Relaxed structures from a DFT study of H in place of O at the 180° domain wall on (010) in polar orthorhombic (Pca21) HfO2

They can include metastable forms and reference structures, such as a clean host or a free molecule. Learned potentials proposed many of the starting structures, and made any amorphous part.

The defect with the wall at one place (HHf56O111, charge +1), relaxed in r2SCAN+rVV10:
168
Lattice="5.0433 5.2312 0 -5.0433 5.2312 0 0.0001 0.0002 35.0619" pbc="T T T"
O -1.265 1.37 0.23
O -3.786 6.484 0.229
O 1.258 6.484 0.229
O -1.265 6.601 0.23
Hf 0.034 2.799 1.159
Hf -2.488 5.052 1.158
Hf 2.555 5.052 1.158
Hf 0.033 8.03 1.159
O -3.134 3.281 2.111
O 1.909 3.281 2.111
O -0.614 4.568 2.111
O -0.614 9.799 2.111
O -0.603 1.949 2.889
O -3.126 5.898 2.889
O 1.917 5.898 2.889
O -0.603 7.18 2.889
Hf 0.053 0.175 3.841
Hf 0.053 5.406 3.841
Hf -2.468 7.669 3.84
Hf 2.575 7.669 3.84
O -1.212 3.854 4.791
O -3.734 3.988 4.791
O 1.31 3.988 4.791
O -1.212 9.086 4.791
O 1.314 1.372 5.223
O -1.208 6.469 5.222
O 3.835 6.469 5.222
O 1.314 6.603 5.222
Hf 0.054 2.788 6.159
Hf -2.467 5.051 6.158
Hf 2.576 5.051 6.158
Hf 0.054 8.019 6.159
O -3.123 3.279 7.125
O 1.921 3.279 7.125
O -0.602 4.557 7.125
O -0.602 9.789 7.125
O -0.601 1.947 7.903
O -3.124 5.888 7.903
O 1.919 5.888 7.903
O -0.601 7.178 7.903
Hf 0.046 0.174 8.841
Hf 0.046 5.405 8.842
Hf -2.476 7.659 8.84
Hf 2.567 7.658 8.841
O 1.272 3.859 9.784
O -1.249 3.971 9.786
O 3.794 3.971 9.784
O 1.272 9.09 9.784
O 1.301 1.361 10.24
O -1.222 6.468 10.24
O 3.822 6.469 10.239
O 1.301 6.592 10.241
Hf 0 2.785 11.142
Hf -2.524 5.043 11.142
Hf 2.522 5.041 11.142
Hf -0.002 8.016 11.144
O -1.866 3.279 12.127
O 0.656 4.546 12.128
O -1.872 8.504 12.124
O 0.65 9.782 12.124
O 0.627 1.94 12.9
O -1.898 5.882 12.9
O 3.152 5.883 12.897
O 0.629 7.168 12.896
Hf -0.03 0.164 13.827
Hf -0.038 5.392 13.823
Hf -2.559 7.662 13.827
Hf 2.493 7.657 13.821
O 1.234 3.835 14.828
O -1.275 3.978 14.824
O 3.76 3.983 14.804
O 1.246 9.068 14.798
O -1.3 1.376 15.23
O 1.22 6.441 15.225
O -3.824 6.453 15.239
O -1.302 6.606 15.223
Hf -2.55 5.048 16.148
Hf 2.492 5.055 16.141
Hf -0.018 7.995 16.138
Hf -0.033 2.768 16.172
O 0.648 9.758 17.133
O -1.86 3.301 17.182
O 0.683 4.5 17.207
O -1.841 8.539 17.157
O 0.643 1.893 17.934
O -1.881 5.918 17.874
O 3.151 5.907 17.879
O 0.63 7.154 17.885
Hf -0.085 0.117 18.801
Hf -0.076 5.39 18.841
Hf -2.57 7.702 18.795
Hf 2.468 7.671 18.857
O -1.344 4.037 19.845
O 3.698 4.011 19.816
O 1.19 9.085 19.816
O 1.188 3.729 19.892
H -3.843 6.357 20.149
O -1.242 1.395 20.22
O 1.191 6.429 20.22
O -1.423 6.645 20.243
Hf -2.594 5.063 21.233
Hf 2.461 5.053 21.213
Hf -0.083 8.017 21.199
Hf -0.132 2.848 21.26
O 0.614 9.807 22.131
O 3.179 3.338 22.199
O -1.913 3.351 22.19
O 0.628 4.569 22.197
O 0.708 1.891 22.803
O -1.867 5.938 22.895
O 3.171 5.97 22.871
O 0.637 7.181 22.889
Hf -0.062 0.176 23.886
Hf -0.056 5.423 23.913
Hf -2.565 7.691 23.9
Hf 2.449 7.686 23.924
O 1.192 3.844 24.831
O -1.331 4.022 24.835
O 3.715 4.028 24.84
O 1.185 9.09 24.829
O -1.307 1.401 25.233
O -3.84 6.471 25.217
O 1.215 6.478 25.25
O -1.312 6.638 25.252
Hf -0.059 2.8 26.232
Hf -2.584 5.078 26.231
Hf 2.465 5.068 26.237
Hf -0.06 8.039 26.241
O -1.9 3.31 27.178
O 3.15 3.312 27.187
O 0.627 4.562 27.18
O 0.627 9.797 27.182
O 0.649 1.936 27.908
O -1.877 5.932 27.913
O 3.169 5.936 27.911
O 0.643 7.17 27.916
Hf -0.041 0.184 28.917
Hf -0.041 5.413 28.915
Hf -2.562 7.684 28.918
Hf 2.48 7.688 28.914
O 1.213 3.857 29.846
O -1.308 4.009 29.846
O 3.736 4.01 29.847
O 1.214 9.089 29.846
O -1.297 1.389 30.266
O -3.819 6.478 30.267
O 1.225 6.477 30.267
O -1.297 6.619 30.268
Hf -0.044 2.8 31.239
Hf -2.565 5.063 31.237
Hf 2.478 5.064 31.237
Hf -0.043 8.031 31.238
O -1.905 3.289 32.178
O 3.138 3.289 32.178
O 0.617 4.573 32.178
O 0.618 9.804 32.178
O 0.634 1.954 32.952
O -1.887 5.905 32.952
O 3.157 5.906 32.952
O 0.634 7.185 32.952
Hf -0.015 0.185 33.92
Hf -0.015 5.417 33.921
Hf -2.537 7.671 33.919
Hf 2.506 7.671 33.919
O -1.237 3.867 34.835
O -3.759 3.987 34.836
O 1.284 3.987 34.836
O -1.237 9.098 34.835

The defect with the wall at one place (HHf56O111, charge +1), relaxed in r2SCAN+rVV10:
168
Lattice="5.0433 5.2312 0 -5.0433 5.2312 0 0.0001 0.0002 35.0619" pbc="T T T"
O -1.239 1.379 0.232
O -3.761 6.486 0.232
O 1.282 6.487 0.232
O -1.239 6.61 0.231
Hf 0.064 2.805 1.134
Hf -2.461 5.062 1.135
Hf 2.584 5.062 1.137
Hf 0.061 8.037 1.135
O -3.116 3.301 2.12
O 1.933 3.297 2.115
O -0.594 4.569 2.119
O -0.588 9.806 2.116
O -0.563 1.966 2.892
O -3.087 5.907 2.892
O 1.953 5.911 2.888
O -0.57 7.195 2.889
Hf 0.098 0.185 3.819
Hf 0.089 5.421 3.813
Hf -2.431 7.683 3.82
Hf 2.62 7.687 3.815
O -1.186 3.869 4.816
O -3.695 4.013 4.819
O 1.336 4.011 4.79
O -1.178 9.096 4.796
O -1.16 1.242 5.215
O -1.161 6.472 5.222
O -3.681 6.626 5.231
O 1.362 6.638 5.217
Hf 0.089 2.8 6.14
Hf 2.6 5.084 6.13
Hf 0.089 8.024 6.133
Hf -2.429 5.08 6.165
O 1.935 3.321 7.125
O -0.62 9.771 7.148
O -3.144 3.347 7.199
O -0.601 4.546 7.174
O -0.58 1.929 7.866
O 1.952 5.925 7.877
O -3.104 5.955 7.926
O -0.568 7.172 7.871
Hf 0.108 0.146 8.786
Hf 0.114 5.408 8.849
Hf -2.377 7.731 8.793
Hf 2.657 7.689 8.834
O -1.118 3.81 9.837
O 1.392 3.993 9.807
O -1.116 9.067 9.807
O -3.649 4.117 9.883
H 1.382 1.49 10.139
O -1.039 1.202 10.235
O -1.22 6.452 10.212
O 1.391 6.649 10.212
Hf 0.133 2.784 11.224
Hf 2.664 5.061 11.19
Hf 0.12 8.026 11.204
Hf -2.329 4.999 11.252
O 1.968 3.271 12.122
O -3.09 3.277 12.188
O -0.548 4.496 12.181
O -0.597 9.741 12.191
O -3.168 5.955 12.796
O -0.593 1.909 12.887
O 1.944 5.898 12.881
O -0.59 7.11 12.863
Hf 0.103 0.157 13.892
Hf 0.132 5.394 13.915
Hf -2.4 7.672 13.877
Hf 2.637 7.656 13.904
O -1.131 3.826 14.826
O -3.654 4.003 14.822
O 1.396 3.989 14.82
O -1.134 9.051 14.832
O -1.151 1.21 15.244
O -1.155 6.448 15.225
O -3.666 6.607 15.208
O 1.367 6.601 15.241
Hf 0.122 2.77 16.222
Hf -2.403 5.047 16.223
Hf 2.641 5.04 16.232
Hf 0.117 8.01 16.229
O -3.088 3.285 17.171
O 1.955 3.281 17.173
O -0.561 4.538 17.168
O -0.567 9.767 17.178
O -0.583 1.916 17.904
O -3.11 5.912 17.899
O 1.94 5.909 17.907
O -0.587 7.143 17.902
Hf 0.101 0.163 18.909
Hf 0.102 5.391 18.905
Hf -2.42 7.664 18.908
Hf 2.624 7.666 18.906
O -1.153 3.839 19.837
O -3.674 3.991 19.836
O 1.369 3.989 19.837
O -1.153 9.069 19.838
O -1.164 1.229 20.259
O -1.164 6.458 20.257
O -3.685 6.601 20.258
O 1.357 6.602 20.257
Hf 0.105 2.785 21.229
Hf -2.417 5.048 21.23
Hf 2.626 5.048 21.229
Hf 0.105 8.015 21.228
O -3.078 3.275 22.169
O 1.965 3.276 22.169
O -0.555 4.559 22.169
O -0.555 9.79 22.169
O -0.574 1.942 22.943
O -3.095 5.894 22.943
O 1.948 5.894 22.943
O -0.574 7.173 22.942
Hf 0.076 0.176 23.91
Hf 0.077 5.408 23.91
Hf -2.445 7.662 23.912
Hf 2.598 7.662 23.912
O 1.299 3.861 24.827
O -1.224 3.981 24.826
O 3.82 3.98 24.826
O 1.299 9.092 24.827
O -1.195 1.247 25.283
O -1.195 6.478 25.283
O -3.718 6.595 25.282
O 1.325 6.595 25.282
Hf 0.028 2.795 26.211
Hf -2.494 5.049 26.212
Hf 2.55 5.049 26.212
Hf 0.028 8.027 26.211
O -1.846 3.28 27.165
O -4.369 4.566 27.164
O 0.674 4.566 27.164
O -1.846 8.511 27.165
O 0.666 1.949 27.942
O -1.856 5.899 27.942
O 3.187 5.899 27.942
O 0.666 7.18 27.942
Hf 0.008 0.178 28.894
Hf 0.008 5.41 28.894
Hf -2.514 7.672 28.895
Hf 2.529 7.672 28.895
O 1.273 3.86 29.845
O -1.249 3.993 29.845
O 3.794 3.993 29.845
O 1.273 9.091 29.845
O -1.253 1.379 30.276
O -3.775 6.475 30.276
O 1.269 6.475 30.276
O -1.252 6.61 30.276
Hf 0.006 2.796 31.212
Hf -2.515 5.06 31.213
Hf 2.528 5.06 31.213
Hf 0.006 8.027 31.212
O -1.858 3.29 32.179
O -4.381 4.568 32.178
O 0.663 4.568 32.179
O -1.858 8.521 32.179
O 0.664 1.96 32.956
O -1.859 5.901 32.956
O 3.185 5.901 32.956
O 0.664 7.191 32.956
Hf 0.015 0.189 33.895
Hf 0.016 5.42 33.895
Hf -2.506 7.674 33.895
Hf 2.537 7.673 33.896
O -1.211 3.876 34.84
O -3.732 3.989 34.838
O 1.311 3.989 34.838
O -1.211 9.107 34.838

The defect with the wall at one place (HHf56O111, charge +1), relaxed in r2SCAN+rVV10:
168
Lattice="5.0433 5.2312 0 -5.0433 5.2312 0 0.0001 0.0002 35.0619" pbc="T T T"
O -1.27 1.366 0.233
O -3.79 6.476 0.232
O 1.253 6.476 0.231
O -1.269 6.597 0.233
Hf 0.03 2.793 1.148
Hf -2.491 5.047 1.147
Hf 2.552 5.047 1.147
Hf 0.03 8.024 1.148
O -3.139 3.277 2.114
O 1.904 3.278 2.114
O -0.619 4.56 2.114
O -0.619 9.791 2.114
O -0.602 1.946 2.892
O -3.125 5.89 2.891
O 1.918 5.89 2.892
O -0.603 7.176 2.892
Hf 0.054 0.17 3.831
Hf 0.054 5.401 3.831
Hf -2.468 7.663 3.83
Hf 2.575 7.663 3.83
O -1.216 3.85 4.794
O -3.738 3.982 4.793
O 1.306 3.982 4.796
O -1.216 9.08 4.795
O 1.317 1.368 5.226
O -1.205 6.461 5.225
O 3.838 6.462 5.225
O 1.317 6.598 5.226
Hf 0.053 2.781 6.147
Hf -2.47 5.047 6.148
Hf 2.576 5.046 6.149
Hf 0.053 8.012 6.15
O -3.123 3.274 7.124
O 1.913 3.28 7.133
O -0.61 4.546 7.131
O -0.603 9.781 7.128
O -0.598 1.942 7.904
O -3.121 5.881 7.909
O 1.921 5.88 7.907
O -0.601 7.174 7.905
Hf 0.049 0.169 8.834
Hf 0.046 5.397 8.83
Hf -2.477 7.655 8.835
Hf 2.574 7.653 8.827
O 1.268 3.855 9.804
O -1.24 3.958 9.802
O 3.794 3.967 9.783
O 1.28 9.082 9.776
O -1.219 6.459 10.236
O 3.827 6.465 10.243
O 1.305 6.584 10.24
O 1.303 1.362 10.253
Hf -2.523 5.037 11.135
Hf 2.519 5.049 11.126
Hf 0.006 8.004 11.124
Hf -0.004 2.778 11.158
O -1.87 3.28 12.147
O -1.854 8.518 12.121
O 0.637 9.779 12.097
O 0.67 4.521 12.171
O 0.63 1.908 12.94
O -1.9 5.9 12.883
O 3.134 5.89 12.886
O 0.611 7.171 12.893
Hf -0.078 0.122 13.787
Hf -0.069 5.395 13.831
Hf -2.562 7.697 13.782
Hf 2.474 7.667 13.845
O -1.334 4.028 14.824
O 3.709 4.003 14.795
O 1.2 9.095 14.795
O 1.198 3.74 14.869
H -3.834 6.369 15.142
O -1.233 1.389 15.211
O 1.201 6.436 15.21
O -1.411 6.639 15.232
Hf -0.12 2.848 16.24
Hf -2.584 5.059 16.215
Hf 2.472 5.053 16.195
Hf -0.073 8.019 16.181
O 0.621 9.808 17.113
O -1.905 3.347 17.169
O 3.184 3.336 17.179
O 0.633 4.571 17.176
O 0.71 1.893 17.789
O -1.865 5.936 17.88
O 3.174 5.966 17.857
O 0.64 7.183 17.874
Hf -0.056 0.176 18.869
Hf -0.05 5.423 18.895
Hf -2.559 7.691 18.883
Hf 2.455 7.685 18.906
O 1.197 3.845 19.813
O -1.326 4.021 19.817
O 3.721 4.028 19.823
O 1.191 9.09 19.812
O -1.302 1.4 20.217
O -3.834 6.472 20.2
O 1.22 6.478 20.232
O -1.306 6.638 20.235
Hf -0.054 2.8 21.214
Hf -2.579 5.078 21.213
Hf 2.47 5.068 21.22
Hf -0.055 8.038 21.223
O -1.893 3.311 22.162
O 3.155 3.312 22.171
O 0.633 4.562 22.164
O 0.633 9.796 22.166
O 0.652 1.935 22.89
O -1.874 5.933 22.895
O 3.173 5.937 22.892
O 0.646 7.169 22.898
Hf -0.04 0.183 23.899
Hf -0.041 5.412 23.897
Hf -2.562 7.686 23.9
Hf 2.481 7.689 23.896
O 1.213 3.853 24.834
O -1.308 4.013 24.834
O 3.735 4.014 24.836
O 1.213 9.085 24.835
O -1.296 1.396 25.245
O -3.818 6.472 25.247
O 1.226 6.471 25.246
O -1.296 6.625 25.247
Hf -0.041 2.797 26.225
Hf -2.563 5.067 26.224
Hf 2.48 5.068 26.224
Hf -0.041 8.028 26.225
O -1.881 3.305 27.183
O 3.162 3.304 27.183
O 0.641 4.557 27.183
O 0.642 9.788 27.184
O 0.65 1.936 27.918
O -1.871 5.924 27.918
O 3.173 5.924 27.917
O 0.65 7.167 27.918
Hf -0.033 0.178 28.906
Hf -0.033 5.409 28.906
Hf -2.554 7.68 28.905
Hf 2.489 7.68 28.905
O 1.226 3.853 29.849
O -1.296 4.002 29.849
O 3.748 4.002 29.849
O 1.226 9.084 29.849
O -1.293 1.383 30.27
O -3.814 6.472 30.27
O 1.229 6.472 30.27
O -1.293 6.614 30.27
Hf -0.036 2.794 31.227
Hf -2.558 5.058 31.226
Hf 2.485 5.058 31.226
Hf -0.036 8.025 31.227
O -1.899 3.285 32.18
O 3.144 3.285 32.18
O 0.623 4.565 32.18
O 0.623 9.796 32.18
O 0.632 1.95 32.955
O -1.889 5.897 32.955
O 3.154 5.898 32.955
O 0.632 7.182 32.955
Hf -0.017 0.18 33.91
Hf -0.017 5.411 33.91
Hf -2.539 7.665 33.908
Hf 2.505 7.666 33.908
O -1.241 3.864 34.838
O -3.764 3.979 34.839
O 1.28 3.979 34.839
O -1.241 9.095 34.838

The defect with the wall at one place (HHf56O111, charge +1), relaxed in r2SCAN+rVV10:
168
Lattice="5.0433 5.2312 0 -5.0433 5.2312 0 0.0001 0.0002 35.0619" pbc="T T T"
O -1.279 1.37 0.232
O -3.8 6.482 0.232
O 1.243 6.481 0.232
O -1.279 6.601 0.232
Hf 0.019 2.798 1.149
Hf -2.502 5.054 1.149
Hf 2.541 5.054 1.149
Hf 0.019 8.029 1.149
O -3.155 3.286 2.117
O 1.889 3.287 2.117
O -0.633 4.566 2.117
O -0.633 9.797 2.117
O -0.619 1.954 2.892
O -3.141 5.899 2.892
O 1.903 5.899 2.892
O -0.619 7.185 2.892
Hf 0.038 0.18 3.831
Hf 0.039 5.411 3.832
Hf -2.483 7.673 3.831
Hf 2.56 7.674 3.832
O -1.233 3.857 4.802
O -3.755 3.997 4.802
O 1.288 3.997 4.802
O -1.233 9.088 4.801
O 1.3 1.386 5.223
O -1.222 6.467 5.224
O 3.822 6.468 5.224
O 1.3 6.619 5.223
Hf 0.032 2.79 6.153
Hf -2.492 5.064 6.153
Hf 2.553 5.063 6.154
Hf 0.03 8.022 6.154
O -3.178 3.31 7.154
O 1.87 3.306 7.152
O -0.657 4.545 7.154
O -0.652 9.781 7.152
O -0.637 1.944 7.893
O -3.162 5.913 7.893
O 1.879 5.916 7.888
O -0.643 7.174 7.891
Hf 0.04 0.175 8.837
Hf 0.032 5.409 8.832
Hf -2.488 7.676 8.839
Hf 2.563 7.679 8.832
O -1.243 3.86 9.83
O -3.753 4.002 9.83
O 1.281 4 9.809
O -1.234 9.086 9.816
O -1.216 6.466 10.245
O 3.828 6.467 10.236
O 1.307 6.619 10.235
O 1.307 1.379 10.253
Hf 2.548 5.069 11.15
Hf 0.041 8.015 11.148
Hf 0.033 2.791 11.16
Hf -2.482 5.061 11.18
O 1.914 3.287 12.12
O -0.636 9.782 12.144
O -3.149 3.299 12.164
O -0.619 4.56 12.16
O -0.617 1.945 12.912
O 1.906 5.879 12.927
O -0.605 7.183 12.919
O -3.151 5.908 12.978
Hf 0.009 0.147 13.816
Hf -2.461 7.696 13.81
Hf 0.02 5.406 13.87
Hf 2.554 7.667 13.858
O 1.248 3.769 14.815
O -1.27 3.981 14.806
O 3.766 3.984 14.791
O 1.252 9.118 14.81
H 1.268 1.357 15.238
O -1.328 6.484 15.246
O 1.278 6.59 15.247
O -1.168 1.242 15.256
Hf -0.039 2.81 16.209
Hf -2.516 4.999 16.225
Hf 2.513 5.048 16.193
Hf -0.028 8.023 16.188
O -1.859 3.289 17.149
O 3.172 3.296 17.144
O -4.391 4.564 17.124
O 0.633 4.575 17.127
O 0.695 1.902 17.829
O -1.868 5.904 17.904
O 3.168 5.92 17.887
O 0.639 7.179 17.898
Hf -0.028 0.164 18.88
Hf -0.025 5.405 18.887
Hf -2.537 7.67 18.885
Hf 2.483 7.664 18.908
O 1.223 3.838 19.803
O -1.299 3.998 19.811
O 3.748 4.001 19.815
O 1.221 9.078 19.815
O -1.276 1.381 20.224
O -3.805 6.463 20.212
O 1.246 6.464 20.234
O -1.277 6.613 20.238
Hf -0.029 2.789 21.212
Hf -2.552 5.06 21.213
Hf 2.494 5.053 21.217
Hf -0.03 8.022 21.22
O -1.871 3.296 22.161
O 3.174 3.296 22.166
O 0.653 4.55 22.161
O 0.652 9.784 22.164
O 0.666 1.925 22.892
O -1.859 5.92 22.897
O 3.185 5.922 22.893
O 0.662 7.157 22.898
Hf -0.025 0.171 23.897
Hf -0.026 5.401 23.896
Hf -2.548 7.675 23.899
Hf 2.496 7.677 23.896
O 1.226 3.843 24.833
O -1.295 4.003 24.834
O 3.748 4.004 24.834
O 1.226 9.075 24.834
O -1.283 1.385 25.245
O -3.805 6.463 25.246
O 1.239 6.462 25.246
O -1.283 6.615 25.247
Hf -0.031 2.789 26.223
Hf -2.552 5.058 26.224
Hf 2.491 5.059 26.223
Hf -0.03 8.02 26.223
O -1.872 3.297 27.183
O 3.172 3.297 27.182
O 0.65 4.551 27.183
O 0.65 9.782 27.183
O 0.656 1.93 27.918
O -1.866 5.918 27.918
O 3.178 5.919 27.917
O 0.656 7.161 27.917
Hf -0.029 0.173 28.904
Hf -0.029 5.404 28.904
Hf -2.551 7.676 28.904
Hf 2.492 7.676 28.905
O 1.228 3.85 29.849
O -1.294 3.999 29.849
O 3.749 3.999 29.849
O 1.227 9.081 29.849
O -1.292 1.38 30.27
O -3.813 6.469 30.27
O 1.23 6.469 30.27
O -1.291 6.611 30.27
Hf -0.037 2.793 31.226
Hf -2.559 5.057 31.226
Hf 2.484 5.057 31.226
Hf -0.037 8.024 31.226
O -1.901 3.284 32.18
O 3.142 3.284 32.18
O 0.62 4.566 32.18
O 0.62 9.797 32.18
O 0.627 1.951 32.955
O -1.895 5.899 32.955
O 3.149 5.899 32.955
O 0.627 7.183 32.955
Hf -0.024 0.182 33.908
Hf -0.024 5.413 33.908
Hf -2.546 7.669 33.909
Hf 2.497 7.669 33.909
O -1.25 3.868 34.84
O -3.772 3.983 34.84
O 1.271 3.983 34.84
O -1.251 9.1 34.84

The defect with the wall at one place (HHf56O111, charge +1), relaxed in r2SCAN+rVV10:
168
Lattice="5.0433 5.2312 0 -5.0433 5.2312 0 0.0001 0.0002 35.0619" pbc="T T T"
O -1.226 1.37 0.227
O -3.748 6.482 0.228
O 1.295 6.482 0.228
O -1.226 6.601 0.227
Hf 0.072 2.799 1.144
Hf -2.45 5.055 1.145
Hf 2.594 5.055 1.145
Hf 0.072 8.03 1.143
O -3.102 3.288 2.112
O 1.941 3.289 2.112
O -0.579 4.568 2.112
O -0.579 9.799 2.111
O -0.566 1.956 2.887
O -3.087 5.902 2.887
O 1.957 5.902 2.887
O -0.566 7.188 2.886
Hf 0.092 0.183 3.825
Hf 0.092 5.414 3.826
Hf -2.429 7.677 3.826
Hf 2.614 7.677 3.827
O -1.179 3.861 4.798
O -3.7 4.002 4.797
O 1.343 4.002 4.797
O -1.179 9.092 4.796
O -1.167 1.241 5.218
O -1.168 6.471 5.218
O -3.69 6.622 5.218
O 1.354 6.624 5.218
Hf 0.087 2.795 6.147
Hf -2.438 5.07 6.148
Hf 2.607 5.069 6.15
Hf 0.084 8.028 6.148
O 1.922 3.314 7.149
O -0.6 9.785 7.149
O -3.128 3.319 7.153
O -0.606 4.548 7.152
O -0.583 1.948 7.885
O -3.107 5.921 7.885
O 1.933 5.925 7.881
O -0.589 7.179 7.882
Hf 0.099 0.18 8.831
Hf 0.09 5.417 8.825
Hf -2.429 7.685 8.832
Hf 2.622 7.689 8.827
O -1.184 3.862 9.834
O -3.692 4.017 9.839
O 1.339 4.015 9.809
O -1.175 9.088 9.815
O -1.155 1.236 10.225
O -1.156 6.467 10.233
O -3.676 6.629 10.242
O 1.368 6.64 10.227
Hf 2.603 5.084 11.146
Hf 0.093 8.022 11.149
Hf 0.091 2.798 11.156
Hf -2.426 5.079 11.181
O 1.937 3.319 12.14
O -3.142 3.345 12.213
O -0.599 4.546 12.187
O -0.617 9.771 12.163
O -0.584 1.93 12.883
O 1.948 5.923 12.893
O -3.108 5.952 12.943
O -0.573 7.171 12.888
Hf 0.101 0.147 13.804
Hf -2.384 7.728 13.809
Hf 0.107 5.408 13.865
Hf 2.65 7.686 13.851
O -1.127 3.817 14.843
O 1.383 3.986 14.818
O -1.125 9.072 14.817
O -3.658 4.11 14.891
H 1.374 1.477 15.166
O -1.226 6.459 15.234
O 1.383 6.639 15.231
O -1.049 1.21 15.254
Hf 0.124 2.792 16.236
Hf 2.659 5.056 16.203
Hf 0.114 8.027 16.216
Hf -2.338 4.996 16.262
O 1.983 3.251 17.114
O -3.067 3.257 17.175
O -0.531 4.518 17.17
O -0.577 9.759 17.179
O -3.154 5.931 17.839
O -0.583 1.931 17.924
O 1.952 5.875 17.917
O -0.58 7.132 17.9
Hf 0.07 0.165 18.908
Hf 0.098 5.404 18.931
Hf 2.604 7.645 18.917
Hf -2.436 7.659 18.893
O 1.304 3.842 19.8
O -1.221 3.978 19.804
O 3.818 3.967 19.811
O 1.3 9.081 19.803
O -3.706 6.577 20.237
O -1.195 6.475 20.253
O 3.853 6.465 20.269
O 1.328 6.578 20.265
Hf 0.036 2.78 21.209
Hf -2.488 5.038 21.213
Hf 2.558 5.031 21.222
Hf 0.033 8.02 21.215
O -1.838 3.265 22.141
O -4.361 4.558 22.143
O 0.681 4.554 22.14
O -1.836 8.497 22.15
O 0.688 1.928 22.91
O -1.836 5.893 22.915
O 3.204 5.892 22.921
O 0.684 7.163 22.917
Hf 0.021 0.164 23.899
Hf 0.022 5.395 23.895
Hf -2.5 7.661 23.901
Hf 2.542 7.664 23.897
O 1.277 3.841 24.826
O -1.245 3.988 24.827
O 3.799 3.987 24.829
O 1.277 9.073 24.828
O -1.232 1.372 25.249
O -3.755 6.458 25.249
O 1.289 6.458 25.249
O -1.232 6.601 25.25
Hf 0.02 2.783 26.219
Hf -2.5 5.049 26.22
Hf 2.542 5.05 26.22
Hf 0.021 8.013 26.219
O -1.823 3.289 27.178
O -4.345 4.545 27.177
O 0.698 4.545 27.177
O -1.823 8.52 27.178
O 0.704 1.925 27.916
O -1.819 5.911 27.916
O 3.225 5.911 27.916
O 0.704 7.157 27.916
Hf 0.021 0.168 28.9
Hf 0.021 5.399 28.901
Hf -2.501 7.67 28.901
Hf 2.543 7.67 28.902
O 1.279 3.846 29.844
O -1.243 3.994 29.844
O 3.8 3.994 29.844
O 1.279 9.078 29.845
O -1.24 1.375 30.266
O -3.762 6.466 30.267
O 1.281 6.466 30.267
O -1.24 6.606 30.266
Hf 0.014 2.79 31.221
Hf -2.507 5.053 31.222
Hf 2.536 5.053 31.222
Hf 0.014 8.021 31.222
O -1.849 3.282 32.176
O -4.372 4.563 32.175
O 0.671 4.563 32.175
O -1.849 8.513 32.176
O 0.679 1.95 32.951
O -1.843 5.897 32.951
O 3.2 5.897 32.951
O 0.679 7.181 32.951
Hf 0.028 0.182 33.904
Hf 0.028 5.413 33.904
Hf -2.494 7.668 33.905
Hf 2.549 7.668 33.905
O -1.198 3.868 34.835
O -3.719 3.984 34.834
O 1.324 3.984 34.834
O -1.198 9.099 34.835
